Relaxed surfaces of GeS (Pnma)

Miller indices refer to the conventional cell with roughly a = 10.5 Å, b = 3.6 Å, c = 4.4 Å. A slab's termination, or an adsorbate's site, needn't be the most stable one. Unless it was free, the lattice is the bulk crystal's, which may come from another functional.

A (001) slab (12 Ge and 12 S atoms), relaxed in r2SCAN+rVV10:
24
Lattice="3.6046 0 0 0 10.5727 0 0 0 28.2309" pbc="T T F"
Ge 0.901 9.959 7.451
S 0.901 1.488 8.625
S 2.703 9.04 8.78
Ge 2.703 6.593 9.14
Ge 2.703 1.183 10.235
S 0.901 6.82 10.727
S 2.703 3.556 10.763
Ge 0.901 9.225 11.393
Ge 0.901 3.878 12.353
S 2.703 8.886 12.967
S 0.901 1.538 13.063
Ge 2.703 6.53 13.582
Ge 2.703 1.244 14.649
S 0.901 6.824 15.168
S 2.703 3.599 15.264
Ge 0.901 9.164 15.878
Ge 0.901 3.939 16.838
S 0.901 1.534 17.504
S 2.703 8.842 17.468
Ge 2.703 6.469 17.995
Ge 2.703 1.307 19.091
S 2.703 3.754 19.451
S 0.901 6.774 19.606
Ge 0.901 4.672 20.78
